Relaxed surfaces of MnFeIr2Os (I4mm)

Miller indices refer to the conventional cell with roughly a = 2.7 Å, c = 18.2 Å. A slab's termination, or an adsorbate's site, needn't be the most stable one. Unless it was free, the lattice is the bulk crystal's, which may come from another functional.

A (105) slab (8 Fe, 16 Ir, 8 Mn and 8 Os atoms), relaxed in r2SCAN with the first 20 atoms held:
40
Lattice="5.4499 0 0 -1.3357 11.3748 0 0 0 21.0029" pbc="T T F"
Mn 1.346 4.836 5.931
Mn 4.071 4.836 5.931
Ir -0.028 2.494 6.042
Ir 2.697 2.494 6.042
Fe 1.356 9.357 5.959
Fe 4.081 9.357 5.959
Os 1.33 0.211 6.065
Os 4.055 0.211 6.065
Ir -0.01 7.151 6.076
Ir 2.715 7.151 6.076
Os -0.011 9.955 8.122
Os 2.714 9.955 8.122
Ir -0.032 0.896 8.152
Ir 2.693 0.896 8.152
Mn 1.336 3.228 8.195
Mn 4.061 3.228 8.195
Ir -0.021 5.508 8.199
Ir 2.704 5.508 8.199
Fe 1.346 7.736 8.164
Fe 4.071 7.736 8.164
Fe 1.339 6.109 10.337
Fe 4.064 6.109 10.337
Ir 1.346 10.641 10.308
Ir 4.071 10.641 10.308
Mn 1.335 1.6 10.437
Mn 4.06 1.6 10.437
Ir -0.028 3.897 10.402
Ir 2.697 3.897 10.402
Os -0.014 8.337 10.368
Os 2.711 8.337 10.368
Os -0.023 6.74 12.413
Os 2.702 6.74 12.413
Fe 1.334 4.504 12.527
Fe 4.059 4.504 12.527
Ir 1.341 8.978 12.482
Ir 4.066 8.978 12.482
Ir -0.034 2.284 12.552
Ir 2.69 2.284 12.552
Mn -0.009 11.338 12.668
Mn 2.716 11.338 12.668

A (105) slab (8 Fe, 16 Ir, 8 Mn and 8 Os atoms), relaxed in r2SCAN with the first 20 atoms held:
40
Lattice="5.4499 0 0 -1.3357 11.3748 0 0 0 21.0029" pbc="T T F"
Mn -0.014 11.328 5.851
Mn 2.711 11.328 5.851
Ir -0.041 2.268 5.987
Ir 2.684 2.268 5.987
Fe 1.328 4.494 5.989
Fe 4.053 4.494 5.989
Os -0.029 6.73 6.107
Os 2.696 6.73 6.107
Ir 1.334 8.96 6.051
Ir 4.059 8.96 6.051
Mn 1.325 1.596 8.125
Mn 4.05 1.596 8.125
Ir -0.032 3.876 8.122
Ir 2.693 3.876 8.122
Fe 1.336 6.104 8.157
Fe 4.061 6.104 8.157
Os -0.021 8.323 8.199
Os 2.704 8.323 8.199
Ir 1.346 10.639 8.168
Ir 4.071 10.639 8.168
Ir -0.032 0.885 10.33
Ir 2.693 0.885 10.33
Ir -0.028 5.503 10.308
Ir 2.697 5.503 10.308
Mn 1.335 3.234 10.36
Mn 4.06 3.234 10.36
Fe 1.336 7.741 10.375
Fe 4.061 7.741 10.375
Os -0.014 9.951 10.389
Os 2.711 9.951 10.389
Os 1.33 0.209 12.431
Os 4.055 0.209 12.431
Ir -0.016 7.147 12.447
Ir 2.709 7.147 12.447
Ir -0.029 2.482 12.479
Ir 2.696 2.482 12.479
Mn 1.343 4.833 12.588
Mn 4.068 4.833 12.588
Fe 1.353 9.359 12.554
Fe 4.078 9.359 12.554

A (105) slab with N added as an adsorbate (16 Fe, 32 Ir, 16 Mn, 1 N and 16 Os atoms), relaxed in r2SCAN with the first 40 atoms held:
81
Lattice="10.8998 0 0 -1.3357 11.3748 0 0 0 21.0029" pbc="T T F"
Mn -0.014 11.328 5.851
Mn 2.711 11.328 5.851
Mn 5.436 11.328 5.851
Mn 8.161 11.328 5.851
Ir -0.041 2.268 5.987
Ir 2.684 2.268 5.987
Ir 5.409 2.268 5.987
Ir 8.134 2.268 5.987
Fe 1.328 4.494 5.989
Fe 4.053 4.494 5.989
Fe 6.778 4.494 5.989
Fe 9.503 4.494 5.989
Os -0.029 6.73 6.107
Os 2.696 6.73 6.107
Os 5.421 6.73 6.107
Os 8.146 6.73 6.107
Ir 1.334 8.96 6.051
Ir 4.059 8.96 6.051
Ir 6.784 8.96 6.051
Ir 9.509 8.96 6.051
Mn 1.325 1.596 8.125
Mn 4.05 1.596 8.125
Mn 6.775 1.596 8.125
Mn 9.5 1.596 8.125
Ir -0.032 3.876 8.122
Ir 2.693 3.876 8.122
Ir 5.418 3.876 8.122
Ir 8.143 3.876 8.122
Fe 1.336 6.104 8.157
Fe 4.061 6.104 8.157
Fe 6.786 6.104 8.157
Fe 9.511 6.104 8.157
Os -0.021 8.323 8.199
Os 2.704 8.323 8.199
Os 5.429 8.323 8.199
Os 8.153 8.323 8.199
Ir 1.346 10.639 8.168
Ir 4.071 10.639 8.168
Ir 6.796 10.639 8.168
Ir 9.521 10.639 8.168
Ir -0.035 0.9 10.338
Ir 2.688 0.891 10.33
Ir 5.415 0.89 10.319
Ir 8.147 0.887 10.329
Ir -0.028 5.516 10.298
Ir 2.686 5.491 10.341
Ir 5.422 5.513 10.3
Ir 8.158 5.487 10.343
Mn 1.33 3.233 10.364
Mn 4.066 3.244 10.353
Mn 6.776 3.244 10.352
Mn 9.52 3.234 10.367
Fe 4.058 7.746 10.37
Fe 6.79 7.746 10.373
Fe 1.332 7.751 10.371
Fe 9.512 7.751 10.37
Os -0.02 9.965 10.388
Os 2.713 9.952 10.387
Os 5.435 9.954 10.389
Os 8.164 9.959 10.394
Os 1.341 0.221 12.429
Os 4.059 0.204 12.43
Os 6.781 0.206 12.43
Os 9.486 0.226 12.431
Ir 8.093 2.499 12.448
Ir -0.019 7.187 12.437
Ir 2.709 7.168 12.441
Ir 5.431 7.16 12.445
Ir 8.158 7.173 12.442
Ir 2.744 2.495 12.453
Ir 5.417 2.486 12.479
Ir -0.028 2.416 12.633
Mn 1.369 4.889 12.618
Mn 4.073 4.851 12.587
Mn 6.782 4.856 12.587
Mn 9.483 4.895 12.628
Fe 1.36 9.367 12.562
Fe 4.079 9.372 12.559
Fe 6.792 9.371 12.562
Fe 9.526 9.378 12.553
N -0.02 4.044 13.555

A (105) slab with N added as an adsorbate (16 Fe, 32 Ir, 16 Mn, 1 N and 16 Os atoms), relaxed in r2SCAN with the first 40 atoms held:
81
Lattice="10.8998 0 0 -1.3357 11.3748 0 0 0 21.0029" pbc="T T F"
Mn -0.014 11.328 5.851
Mn 2.711 11.328 5.851
Mn 5.436 11.328 5.851
Mn 8.161 11.328 5.851
Ir -0.041 2.268 5.987
Ir 2.684 2.268 5.987
Ir 5.409 2.268 5.987
Ir 8.134 2.268 5.987
Fe 1.328 4.494 5.989
Fe 4.053 4.494 5.989
Fe 6.778 4.494 5.989
Fe 9.503 4.494 5.989
Os -0.029 6.73 6.107
Os 2.696 6.73 6.107
Os 5.421 6.73 6.107
Os 8.146 6.73 6.107
Ir 1.334 8.96 6.051
Ir 4.059 8.96 6.051
Ir 6.784 8.96 6.051
Ir 9.509 8.96 6.051
Mn 1.325 1.596 8.125
Mn 4.05 1.596 8.125
Mn 6.775 1.596 8.125
Mn 9.5 1.596 8.125
Ir -0.032 3.876 8.122
Ir 2.693 3.876 8.122
Ir 5.418 3.876 8.122
Ir 8.143 3.876 8.122
Fe 1.336 6.104 8.157
Fe 4.061 6.104 8.157
Fe 6.786 6.104 8.157
Fe 9.511 6.104 8.157
Os -0.021 8.323 8.199
Os 2.704 8.323 8.199
Os 5.429 8.323 8.199
Os 8.153 8.323 8.199
Ir 1.346 10.639 8.168
Ir 4.071 10.639 8.168
Ir 6.796 10.639 8.168
Ir 9.521 10.639 8.168
Ir -0.033 0.894 10.321
Ir 2.696 0.884 10.331
Ir 5.414 0.882 10.326
Ir 8.142 0.894 10.323
Ir -0.022 5.496 10.339
Ir 2.695 5.521 10.267
Ir 5.416 5.496 10.339
Ir 8.146 5.501 10.293
Mn 1.343 3.242 10.36
Mn 4.055 3.242 10.361
Mn 6.785 3.237 10.355
Mn 9.507 3.24 10.354
Fe 1.324 7.739 10.374
Fe 4.074 7.739 10.375
Fe 6.789 7.748 10.357
Fe 9.509 7.748 10.358
Os 2.713 9.919 10.421
Os -0.016 9.952 10.394
Os 5.438 9.956 10.393
Os 8.162 9.964 10.387
Os 1.323 0.225 12.429
Os 4.06 0.222 12.435
Os 6.782 0.226 12.432
Os 9.504 0.229 12.428
Ir -0.082 7.179 12.426
Ir 5.5 7.175 12.427
Ir 8.158 7.164 12.441
Ir -0.03 2.502 12.465
Ir 2.694 2.474 12.465
Ir 5.417 2.495 12.468
Ir 8.144 2.499 12.47
Ir 2.709 7.239 12.479
Mn 1.312 4.837 12.609
Mn 4.099 4.836 12.61
Mn 6.799 4.844 12.596
Mn 9.508 4.847 12.595
Fe 1.325 9.389 12.571
Fe 4.106 9.387 12.569
Fe 6.819 9.391 12.551
Fe 9.506 9.39 12.553
N 2.707 5.717 13.546

A (105) slab with O added as an adsorbate (16 Fe, 32 Ir, 16 Mn, 1 O and 16 Os atoms, net moment 0.1 μB), relaxed in r2SCAN with the first 40 atoms held:
81
Lattice="10.8998 0 0 -1.3357 11.3748 0 0 0 21.0029" pbc="T T F"
Mn -0.014 11.328 5.851
Mn 2.711 11.328 5.851
Mn 5.436 11.328 5.851
Mn 8.161 11.328 5.851
Ir -0.041 2.268 5.987
Ir 2.684 2.268 5.987
Ir 5.409 2.268 5.987
Ir 8.134 2.268 5.987
Fe 1.328 4.494 5.989
Fe 4.053 4.494 5.989
Fe 6.778 4.494 5.989
Fe 9.503 4.494 5.989
Os -0.029 6.73 6.107
Os 2.696 6.73 6.107
Os 5.421 6.73 6.107
Os 8.146 6.73 6.107
Ir 1.334 8.96 6.051
Ir 4.059 8.96 6.051
Ir 6.784 8.96 6.051
Ir 9.509 8.96 6.051
Mn 1.325 1.596 8.125
Mn 4.05 1.596 8.125
Mn 6.775 1.596 8.125
Mn 9.5 1.596 8.125
Ir -0.032 3.876 8.122
Ir 2.693 3.876 8.122
Ir 5.418 3.876 8.122
Ir 8.143 3.876 8.122
Fe 1.336 6.104 8.157
Fe 4.061 6.104 8.157
Fe 6.786 6.104 8.157
Fe 9.511 6.104 8.157
Os -0.021 8.323 8.199
Os 2.704 8.323 8.199
Os 5.429 8.323 8.199
Os 8.153 8.323 8.199
Ir 1.346 10.639 8.168
Ir 4.071 10.639 8.168
Ir 6.796 10.639 8.168
Ir 9.521 10.639 8.168
Ir -0.035 0.904 10.337
Ir 2.694 0.894 10.325
Ir 5.417 0.889 10.326
Ir 8.142 0.892 10.326
Ir -0.029 5.521 10.289
Ir 2.683 5.489 10.346
Ir 5.423 5.512 10.303
Ir 8.161 5.489 10.345
Mn 1.328 3.232 10.361
Mn 4.067 3.243 10.354
Mn 6.778 3.242 10.354
Mn 9.518 3.234 10.362
Fe 4.059 7.744 10.371
Fe 6.791 7.746 10.374
Fe 1.334 7.75 10.371
Fe 9.511 7.754 10.371
Os -0.018 9.968 10.389
Os 2.711 9.953 10.389
Os 5.436 9.954 10.386
Os 8.16 9.961 10.393
Os 1.335 0.231 12.427
Os 4.053 0.206 12.429
Os 6.786 0.204 12.429
Os 9.498 0.229 12.427
Ir -0.019 7.19 12.43
Ir 2.707 7.17 12.442
Ir 5.433 7.157 12.445
Ir 8.161 7.174 12.445
Ir 2.736 2.495 12.456
Ir 5.419 2.482 12.484
Ir 8.101 2.497 12.452
Ir -0.029 2.428 12.581
Mn 1.363 4.882 12.617
Mn 4.074 4.85 12.587
Mn 6.785 4.852 12.587
Mn 9.491 4.885 12.62
Fe 1.358 9.37 12.556
Fe 4.079 9.37 12.555
Fe 6.794 9.37 12.561
Fe 9.523 9.383 12.552
O -0.024 4.117 13.664

A (105) slab with O added as an adsorbate (16 Fe, 32 Ir, 16 Mn, 1 O and 16 Os atoms, net moment 0.1 μB), relaxed in r2SCAN with the first 40 atoms held:
81
Lattice="10.8998 0 0 -1.3357 11.3748 0 0 0 21.0029" pbc="T T F"
Mn 1.346 4.836 5.931
Mn 4.071 4.836 5.931
Mn 6.796 4.836 5.931
Mn 9.521 4.836 5.931
Ir -0.028 2.494 6.042
Ir 2.697 2.494 6.042
Ir 5.422 2.494 6.042
Ir 8.147 2.494 6.042
Fe 1.356 9.357 5.959
Fe 4.081 9.357 5.959
Fe 6.806 9.357 5.959
Fe 9.531 9.357 5.959
Os 1.33 0.211 6.065
Os 4.055 0.211 6.065
Os 6.78 0.211 6.065
Os 9.505 0.211 6.065
Ir -0.01 7.151 6.076
Ir 2.715 7.151 6.076
Ir 5.44 7.151 6.076
Ir 8.165 7.151 6.076
Os -0.011 9.955 8.122
Os 2.714 9.955 8.122
Os 5.439 9.955 8.122
Os 8.164 9.955 8.122
Ir -0.032 0.896 8.152
Ir 2.693 0.896 8.152
Ir 5.418 0.896 8.152
Ir 8.143 0.896 8.152
Mn 1.336 3.228 8.195
Mn 4.061 3.228 8.195
Mn 6.786 3.228 8.195
Mn 9.511 3.228 8.195
Ir -0.021 5.508 8.199
Ir 2.704 5.508 8.199
Ir 5.429 5.508 8.199
Ir 8.153 5.508 8.199
Fe 1.346 7.736 8.164
Fe 4.071 7.736 8.164
Fe 6.796 7.736 8.164
Fe 9.521 7.736 8.164
Fe 1.341 6.107 10.328
Fe 4.065 6.117 10.332
Fe 6.787 6.111 10.33
Fe 9.514 6.105 10.329
Ir 4.071 10.641 10.305
Ir 9.52 10.634 10.306
Ir 1.334 10.656 10.329
Ir 6.809 10.657 10.328
Mn 1.33 1.613 10.446
Mn 4.063 1.6 10.425
Mn 6.782 1.6 10.425
Mn 9.515 1.613 10.448
Ir -0.031 3.9 10.396
Ir 2.697 3.903 10.399
Ir 5.42 3.902 10.397
Ir 8.145 3.901 10.4
Os -0.01 8.336 10.365
Os 2.705 8.343 10.366
Os 5.438 8.345 10.367
Os 8.154 8.339 10.363
Os -0.018 6.723 12.398
Os 2.697 6.727 12.402
Os 5.426 6.73 12.405
Os 8.151 6.72 12.398
Ir 2.747 2.29 12.534
Ir 5.415 2.273 12.542
Ir 8.085 2.291 12.539
Fe 1.32 4.466 12.528
Fe 4.059 4.511 12.528
Fe 6.778 4.507 12.529
Fe 9.522 4.465 12.53
Ir 9.516 8.946 12.471
Ir 1.339 8.963 12.486
Ir 4.064 8.97 12.481
Ir 6.794 8.96 12.485
Ir -0.029 2.321 12.615
Mn 0.018 11.31 12.712
Mn 2.72 11.327 12.66
Mn 5.434 11.325 12.661
Mn 8.142 11.304 12.719
O -0.033 0.666 13.775

A (105) slab (16 Fe, 32 Ir, 16 Mn and 16 Os atoms), relaxed in r2SCAN with the first 40 atoms held:
80
Lattice="10.8998 0 0 -1.3357 11.3748 0 0 0 21.0029" pbc="T T F"
Mn -0.014 11.328 5.851
Mn 2.711 11.328 5.851
Mn 5.436 11.328 5.851
Mn 8.161 11.328 5.851
Ir -0.041 2.268 5.987
Ir 2.684 2.268 5.987
Ir 5.409 2.268 5.987
Ir 8.134 2.268 5.987
Fe 1.328 4.494 5.989
Fe 4.053 4.494 5.989
Fe 6.778 4.494 5.989
Fe 9.503 4.494 5.989
Os -0.029 6.73 6.107
Os 2.696 6.73 6.107
Os 5.421 6.73 6.107
Os 8.146 6.73 6.107
Ir 1.334 8.96 6.051
Ir 4.059 8.96 6.051
Ir 6.784 8.96 6.051
Ir 9.509 8.96 6.051
Mn 1.325 1.596 8.125
Mn 4.05 1.596 8.125
Mn 6.775 1.596 8.125
Mn 9.5 1.596 8.125
Ir -0.032 3.876 8.122
Ir 2.693 3.876 8.122
Ir 5.418 3.876 8.122
Ir 8.143 3.876 8.122
Fe 1.336 6.104 8.157
Fe 4.061 6.104 8.157
Fe 6.786 6.104 8.157
Fe 9.511 6.104 8.157
Os -0.021 8.323 8.199
Os 2.704 8.323 8.199
Os 5.429 8.323 8.199
Os 8.153 8.323 8.199
Ir 1.346 10.639 8.168
Ir 4.071 10.639 8.168
Ir 6.796 10.639 8.168
Ir 9.521 10.639 8.168
Ir -0.032 0.886 10.33
Ir 2.692 0.885 10.331
Ir 5.418 0.884 10.33
Ir 8.144 0.885 10.33
Ir -0.028 5.501 10.308
Ir 2.697 5.502 10.309
Ir 5.422 5.502 10.307
Ir 8.147 5.501 10.309
Mn 1.336 3.234 10.359
Mn 4.061 3.234 10.36
Mn 6.785 3.234 10.36
Mn 9.51 3.234 10.359
Fe 1.336 7.74 10.375
Fe 4.062 7.74 10.375
Fe 6.786 7.74 10.375
Fe 9.51 7.739 10.375
Os -0.015 9.949 10.388
Os 8.161 9.949 10.386
Os 2.711 9.951 10.388
Os 5.436 9.951 10.388
Os 1.33 0.21 12.431
Os 4.054 0.208 12.432
Os 6.782 0.207 12.432
Os 9.504 0.21 12.431
Ir -0.017 7.149 12.447
Ir 2.708 7.147 12.448
Ir 5.434 7.147 12.449
Ir 8.159 7.147 12.448
Ir -0.03 2.482 12.478
Ir 2.694 2.481 12.477
Ir 5.419 2.481 12.477
Ir 8.144 2.481 12.476
Mn 1.342 4.835 12.59
Mn 4.068 4.834 12.587
Mn 6.791 4.834 12.587
Mn 9.517 4.835 12.591
Fe 1.351 9.36 12.554
Fe 4.077 9.361 12.553
Fe 6.802 9.361 12.555
Fe 9.526 9.36 12.553
